Relaxed surfaces of MgZnRh4Te2 (P4mm)

Miller indices refer to the conventional cell with roughly a = 4.1 Å, c = 9.6 Å. A slab's termination, or an adsorbate's site, needn't be the most stable one. Unless it was free, the lattice is the bulk crystal's, which may come from another functional.

A (001) slab (1 Mg, 4 Rh, 2 Te and 1 Zn atoms), relaxed in RPBE with the first 4 atoms held:
8
Lattice="4.071 0 0 0 4.071 0 0 0 21.0965" pbc="T T F"
Te 2.035 2.035 5.877
Rh 2.035 0 7.484
Rh 0 2.035 7.484
Mg 0 0 9.211
Zn 2.035 2.035 9.438
Rh 2.035 0 11.124
Rh 0 2.035 11.124
Te 0 0 12.714

A (001) slab with H added as an adsorbate (1 H, 4 Mg, 16 Rh, 8 Te and 4 Zn atoms), relaxed in RPBE with the first 16 atoms held:
33
Lattice="8.1419 0 0 0 8.1419 0 0 0 21.0965" pbc="T T F"
Te 0 0 5.883
Te 4.071 0 5.883
Te 0 4.071 5.883
Te 4.071 4.071 5.883
Rh 2.035 0 7.475
Rh 6.106 0 7.475
Rh 0 2.035 7.475
Rh 4.071 2.035 7.475
Rh 2.035 4.071 7.475
Rh 6.106 4.071 7.475
Rh 0 6.106 7.475
Rh 4.071 6.106 7.475
Zn 2.035 2.035 9.165
Zn 6.106 2.035 9.165
Zn 2.035 6.106 9.165
Zn 6.106 6.106 9.165
Mg 0 0 9.318
Mg 4.071 0 9.404
Mg 0 4.071 9.404
Mg 4.071 4.071 9.406
Rh 2.006 0 11.147
Rh 6.136 0 11.147
Rh 0 2.006 11.147
Rh 4.071 2.024 11.117
Rh 2.024 4.071 11.117
Rh 6.118 4.071 11.117
Rh 0 6.136 11.147
Rh 4.071 6.118 11.117
H 0 0 11.343
Te 2.065 2.065 12.734
Te 6.077 2.065 12.734
Te 2.065 6.077 12.734
Te 6.077 6.077 12.734

A (001) slab with H added as an adsorbate (1 H, 4 Mg, 16 Rh, 8 Te and 4 Zn atoms), relaxed in RPBE with the first 16 atoms held:
33
Lattice="8.1419 0 0 0 8.1419 0 0 0 21.0965" pbc="T T F"
Te 2.035 2.035 5.877
Te 6.106 2.035 5.877
Te 2.035 6.106 5.877
Te 6.106 6.106 5.877
Rh 2.035 0 7.484
Rh 6.106 0 7.484
Rh 0 2.035 7.484
Rh 4.071 2.035 7.484
Rh 2.035 4.071 7.484
Rh 6.106 4.071 7.484
Rh 0 6.106 7.484
Rh 4.071 6.106 7.484
Mg 0 0 9.211
Mg 4.071 0 9.211
Mg 0 4.071 9.211
Mg 4.071 4.071 9.211
Zn 2.04 2.04 9.33
Zn 6.108 2.035 9.444
Zn 2.035 6.108 9.444
Zn 6.104 6.104 9.44
Rh 6.108 0.005 11.119
Rh 4.051 2.034 11.146
Rh 2.034 4.052 11.146
Rh 6.108 4.06 11.127
Rh 0.005 6.107 11.119
Rh 4.06 6.109 11.128
Rh 2.034 0.029 11.168
Rh 0.029 2.034 11.168
H 1.906 1.905 11.356
Te 4.091 4.091 12.73
Te 8.12 4.106 12.736
Te 4.106 8.121 12.736
Te 8.103 8.103 12.743

A (001) slab with O2H added as an adsorbate (1 H, 4 Mg, 2 O, 16 Rh, 8 Te and 4 Zn atoms), relaxed in RPBE with the first 16 atoms held:
35
Lattice="8.1419 0 0 0 8.1419 0 0 0 21.0965" pbc="T T F"
Te 2.035 2.035 5.877
Te 6.106 2.035 5.877
Te 2.035 6.106 5.877
Te 6.106 6.106 5.877
Rh 2.035 0 7.484
Rh 6.106 0 7.484
Rh 0 2.035 7.484
Rh 4.071 2.035 7.484
Rh 2.035 4.071 7.484
Rh 6.106 4.071 7.484
Rh 0 6.106 7.484
Rh 4.071 6.106 7.484
Mg 0 0 9.211
Mg 4.071 0 9.211
Mg 0 4.071 9.211
Mg 4.071 4.071 9.211
Zn 2.038 2.03 9.445
Zn 2.032 6.102 9.447
Zn 6.102 6.104 9.438
Zn 6.099 2.029 9.45
Rh 4.068 2.041 11.138
Rh 8.139 2.024 11.112
Rh 2.043 4.064 11.132
Rh 6.101 4.073 11.129
Rh 4.069 6.104 11.13
Rh 8.13 6.108 11.118
Rh 2.019 8.135 11.139
Rh 6.119 8.125 11.139
Te 0.001 4.059 12.708
Te 4.075 4.079 12.732
Te 4.067 8.14 12.715
Te 0.025 0.048 12.776
O 0.808 1.508 14.434
O 0.216 1.217 15.723
H 0.963 0.792 16.186

A (001) slab with O2H added as an adsorbate (1 H, 4 Mg, 2 O, 16 Rh, 8 Te and 4 Zn atoms), relaxed in RPBE with the first 16 atoms held:
35
Lattice="8.1419 0 0 0 8.1419 0 0 0 21.0965" pbc="T T F"
Te 0 0 5.883
Te 4.071 0 5.883
Te 0 4.071 5.883
Te 4.071 4.071 5.883
Rh 2.035 0 7.475
Rh 6.106 0 7.475
Rh 0 2.035 7.475
Rh 4.071 2.035 7.475
Rh 2.035 4.071 7.475
Rh 6.106 4.071 7.475
Rh 0 6.106 7.475
Rh 4.071 6.106 7.475
Zn 2.035 2.035 9.165
Zn 6.106 2.035 9.165
Zn 2.035 6.106 9.165
Zn 6.106 6.106 9.165
Mg 4.078 0.005 9.399
Mg 8.137 0 9.397
Mg 0.004 4.075 9.4
Mg 4.07 4.069 9.397
Rh 2.036 0.004 11.104
Rh 0.006 2.036 11.121
Rh 4.057 2.038 11.128
Rh 2.038 4.061 11.121
Rh 6.104 4.069 11.116
Rh 4.071 6.103 11.116
Rh 8.13 6.107 11.124
Rh 6.106 8.131 11.129
Te 6.108 2.034 12.721
Te 2.032 6.114 12.717
Te 6.095 6.092 12.736
Te 1.995 1.981 12.765
O 1.037 0.699 14.489
O 1.65 0.948 15.768
H 0.989 1.529 16.194

A (001) slab (4 Mg, 16 Rh, 8 Te and 4 Zn atoms), relaxed in RPBE with the first 16 atoms held:
32
Lattice="8.1419 0 0 0 8.1419 0 0 0 21.0965" pbc="T T F"
Te 2.035 2.035 5.877
Te 6.106 2.035 5.877
Te 2.035 6.106 5.877
Te 6.106 6.106 5.877
Rh 2.035 0 7.484
Rh 6.106 0 7.484
Rh 0 2.035 7.484
Rh 4.071 2.035 7.484
Rh 2.035 4.071 7.484
Rh 6.106 4.071 7.484
Rh 0 6.106 7.484
Rh 4.071 6.106 7.484
Mg 0 0 9.211
Mg 4.071 0 9.211
Mg 0 4.071 9.211
Mg 4.071 4.071 9.211
Zn 2.035 2.035 9.445
Zn 6.106 2.035 9.444
Zn 2.035 6.106 9.444
Zn 6.106 6.106 9.444
Rh -0.001 2.034 11.131
Rh 4.071 2.035 11.131
Rh 2.035 4.07 11.131
Rh 6.106 4.07 11.131
Rh 4.07 6.106 11.13
Rh 8.141 6.105 11.131
Rh 2.034 8.141 11.131
Rh 6.106 8.14 11.13
Te 0 4.07 12.72
Te 4.071 4.071 12.72
Te 4.07 8.141 12.719
Te 8.141 8.14 12.72
